Relaxed structures from a DFT study of As substituting for Si at the Σ5 (310)[001] symmetric tilt grain boundary in diamond-cubic Si

They can include metastable forms and reference structures, such as a clean host or a free molecule. Learned potentials proposed many of the starting structures, and made any amorphous part.

A periodic cell (AsSi143, charge +1), relaxed in r2SCAN:
144
Lattice="5.4442 8.6081 0 -5.4442 8.6081 0 0 0 31.271" pbc="T T T"
Si -0.725 3.43 0.384
Si -0.726 12.038 0.384
Si -2.531 10.486 0.907
Si 2.914 10.486 0.905
Si -1.735 5.473 0.984
Si -1.735 14.081 0.983
Si -0.308 7.25 1.69
Si -0.308 15.858 1.689
Si 1.075 3.03 1.887
Si 1.075 11.636 1.886
Si -1.612 9.04 2.554
Si 3.831 9.04 2.552
Si 2.35 4.781 2.739
Si 2.349 13.387 2.739
Si 1.028 6.529 3.506
Si 1.029 15.136 3.504
Si -0.254 2.087 3.565
Si -0.253 10.696 3.566
Si -3.006 8.222 4.312
Si 2.439 8.225 4.313
Si -1.651 3.85 4.362
Si -1.65 12.46 4.361
Si -0.314 5.609 5.207
Si -0.311 14.217 5.208
Si -4.342 9.895 5.281
Si 1.103 9.897 5.283
Si -1.671 7.328 6.067
Si 3.776 7.328 6.065
Si -2.999 11.636 6.104
Si 2.445 11.639 6.109
Si 1.063 4.756 6.921
Si 1.066 13.371 6.925
Si -0.287 9.022 6.961
Si 5.16 9.021 6.963
Si -3.023 6.467 7.814
Si 2.419 6.46 7.803
Si -1.631 10.767 7.807
Si 3.819 10.767 7.809
Si -0.284 12.511 8.648
Si -0.284 3.907 8.654
Si -4.379 8.176 8.694
Si 1.063 8.162 8.686
Si -2.995 9.902 9.515
Si 2.429 9.9 9.501
Si -1.674 14.201 9.543
Si -1.67 5.594 9.556
Si 1.096 3.031 10.339
Si 1.1 11.645 10.336
Si -0.316 7.326 10.405
Si -0.303 15.904 10.408
Si 3.83 9.091 11.208
Si 2.457 4.694 11.312
Si -1.66 9.071 11.266
Si 2.439 13.31 11.31
Si -0.255 10.835 12.045
Si -0.244 2.237 12.076
Si 0.99 6.352 12.108
Si 1.03 15.005 12.123
Si -3.094 8.141 12.893
As 2.354 8.14 12.887
Si -1.619 3.886 13.072
Si -1.613 12.482 13.085
Si -4.365 9.89 13.749
Si 1.064 9.946 13.766
Si -0.301 14.272 13.934
Si -0.314 5.67 13.962
Si -1.744 7.447 14.653
Si 3.735 7.437 14.703
Si -2.528 11.038 14.735
Si 2.926 11.056 14.744
Si -0.727 9.48 15.268
Si 4.729 9.504 15.261
Si 0.721 5.174 16.031
Si 0.725 13.806 16.022
Si 1.737 3.135 16.63
Si -2.913 6.743 16.553
Si 2.505 6.738 16.561
Si 1.725 11.758 16.631
Si 0.307 1.363 17.348
Si 0.304 9.977 17.343
Si -1.077 5.587 17.534
Si -1.078 14.204 17.526
Si -3.829 8.184 18.206
Si 1.608 8.191 18.211
Si -2.354 3.837 18.386
Si -2.354 12.45 18.384
Si -1.034 2.09 19.157
Si 0.248 6.53 19.216
Si -1.033 10.704 19.156
Si 0.248 15.139 19.213
Si 1.649 4.768 20.011
Si -2.441 9.006 19.965
Si 3.004 9.002 19.968
Si 1.646 13.374 20.01
Si 0.311 3.01 20.858
Si -1.105 7.332 20.934
Si 4.341 7.329 20.934
Si 0.311 11.616 20.86
Si -3.778 9.899 21.719
Si 1.667 9.898 21.72
Si -2.449 5.59 21.755
Si 2.997 5.588 21.757
Si -1.067 3.861 22.573
Si -5.161 8.204 22.616
Si 0.283 8.204 22.616
Si -1.067 12.467 22.575
Si -3.816 6.458 23.459
Si 1.629 6.458 23.459
Si -2.421 10.762 23.46
Si 3.024 10.763 23.459
Si 0.283 4.712 24.302
Si -1.066 9.057 24.344
Si 4.379 9.058 24.344
Si 0.284 13.32 24.303
Si 1.668 3.02 25.2
Si -2.446 7.328 25.161
Si 2.998 7.328 25.16
Si 1.669 11.628 25.2
Si -1.103 5.587 25.985
Si -1.102 14.195 25.984
Si 0.313 1.3 26.059
Si 0.313 9.908 26.059
Si -3.792 8.151 26.906
Si 1.652 8.151 26.905
Si -2.439 3.914 26.954
Si -2.439 12.523 26.953
Si 0.254 6.387 27.701
Si 0.254 14.995 27.701
Si -1.028 2.22 27.762
Si -1.028 10.828 27.762
Si -2.348 9.08 28.529
Si 3.096 9.08 28.529
Si 1.615 4.733 28.714
Si 1.615 13.341 28.714
Si -1.072 7.33 29.382
Si 4.372 7.33 29.381
Si 0.309 2.944 29.577
Si 0.309 11.552 29.577
Si -3.708 9.775 30.284
Si 1.736 9.775 30.283
Si -2.913 6.18 30.361
Si 2.532 6.18 30.361
Si -4.716 7.733 30.883
Si 0.728 7.733 30.884

A periodic cell (AsSi143, charge +1), relaxed in r2SCAN:
144
Lattice="5.4442 8.6081 0 -5.4442 8.6081 0 0 0 31.271" pbc="T T T"
Si -0.727 3.419 0.383
Si -0.726 12.028 0.382
Si -2.531 10.476 0.905
Si 2.913 10.476 0.905
Si -1.735 5.462 0.983
Si -1.735 14.07 0.983
Si -0.309 7.24 1.688
Si -0.308 15.848 1.689
Si 1.073 3.018 1.886
Si 1.073 11.626 1.885
Si -1.615 9.029 2.552
Si 3.83 9.029 2.553
Si 2.347 4.77 2.737
Si 2.348 13.378 2.738
Si 1.027 6.518 3.504
Si 1.028 15.125 3.506
Si -0.255 2.077 3.565
Si -0.256 10.685 3.564
Si -3.006 8.213 4.313
Si 2.437 8.212 4.313
Si -1.653 3.841 4.362
Si -1.654 12.449 4.36
Si -0.315 5.599 5.207
Si -0.316 14.206 5.208
Si -4.344 9.885 5.282
Si 1.1 9.885 5.281
Si -1.67 7.318 6.068
Si 3.773 7.317 6.067
Si -3.001 11.627 6.105
Si 2.442 11.627 6.105
Si 1.063 4.748 6.922
Si 1.062 13.356 6.923
Si -0.284 9.012 6.964
Si 5.156 9.011 6.963
Si -3.027 6.452 7.807
Si 2.417 6.452 7.809
Si -1.631 10.757 7.806
Si 3.811 10.757 7.807
Si -0.29 3.896 8.648
Si -4.383 8.156 8.691
Si 1.066 8.159 8.694
Si -0.286 12.501 8.654
Si -1.674 5.588 9.549
Si -3.001 9.885 9.505
Si 2.45 9.888 9.515
Si -1.667 14.197 9.551
Si 1.099 3.017 10.325
Si 1.105 11.631 10.335
Si -0.313 7.304 10.405
Si -0.312 15.917 10.411
Si -1.658 9.057 11.248
Si 2.42 4.697 11.296
Si 3.796 9.064 11.264
Si 2.441 13.301 11.308
Si -0.248 10.807 12.048
Si -0.254 2.239 12.051
Si 1.022 6.395 12.117
Si 1.019 14.987 12.116
Si -3.084 8.12 12.879
Si 2.354 8.132 12.885
Si -1.578 12.504 13.017
Si -1.619 3.881 13.077
Si -4.406 9.838 13.722
Si 1.087 9.891 13.736
Si -0.308 5.668 13.932
Si -0.303 14.279 13.956
Si 3.703 7.442 14.649
Si -1.752 7.427 14.653
As -2.531 11.035 14.731
Si 2.915 11.045 14.729
Si -0.673 9.427 15.261
Si 4.71 9.486 15.264
Si 0.727 5.202 16.011
Si 0.73 13.785 16.029
Si -2.912 6.725 16.556
Si 2.538 6.739 16.551
Si 1.741 11.747 16.626
Si 1.692 3.16 16.668
Si 0.305 1.339 17.339
Si 0.313 9.98 17.349
Si -1.068 5.577 17.532
Si -1.067 14.195 17.529
Si -3.82 8.171 18.206
Si 1.617 8.177 18.2
Si -2.345 3.828 18.384
Si -2.332 12.44 18.385
Si -1.026 2.083 19.156
Si 0.254 6.523 19.213
Si -1.029 10.686 19.162
Si 0.257 15.129 19.218
Si 1.651 4.757 20.005
Si -2.438 8.991 19.969
Si 3.009 8.994 19.962
Si 1.658 13.366 20.01
Si 0.318 2.999 20.858
Si -1.097 7.32 20.934
Si 4.346 7.321 20.932
Si 0.319 11.609 20.858
Si -3.772 9.888 21.721
Si 1.674 9.889 21.717
Si -2.442 5.58 21.757
Si 3.004 5.577 21.751
Si -1.061 3.851 22.573
Si -5.157 8.195 22.616
Si 0.29 8.195 22.614
Si -1.06 12.457 22.573
Si -3.811 6.45 23.459
Si 1.634 6.447 23.455
Si -2.414 10.753 23.46
Si 3.029 10.754 23.458
Si 0.289 4.703 24.302
Si -1.06 9.048 24.343
Si 4.383 9.049 24.344
Si 0.288 13.312 24.302
Si 1.673 3.01 25.2
Si -2.441 7.319 25.16
Si 3.002 7.318 25.158
Si 1.673 11.618 25.199
Si -1.099 5.577 25.983
Si -1.099 14.185 25.984
Si 0.317 1.291 26.059
Si 0.317 9.899 26.058
Si -3.789 8.142 26.905
Si 1.655 8.141 26.904
Si -2.436 3.905 26.953
Si -2.436 12.513 26.954
Si 0.257 6.378 27.7
Si 0.257 14.986 27.7
Si -1.025 2.21 27.761
Si -1.025 10.818 27.761
Si -2.346 9.071 28.528
Si 3.098 9.07 28.527
Si 1.617 4.723 28.713
Si 1.617 13.331 28.713
Si -1.071 7.32 29.38
Si 4.373 7.319 29.38
Si 0.31 2.934 29.577
Si 0.31 11.542 29.576
Si -3.707 9.765 30.283
Si 1.738 9.765 30.282
Si -2.912 6.171 30.36
Si 2.533 6.171 30.36
Si -4.716 7.723 30.883
Si 0.728 7.723 30.883
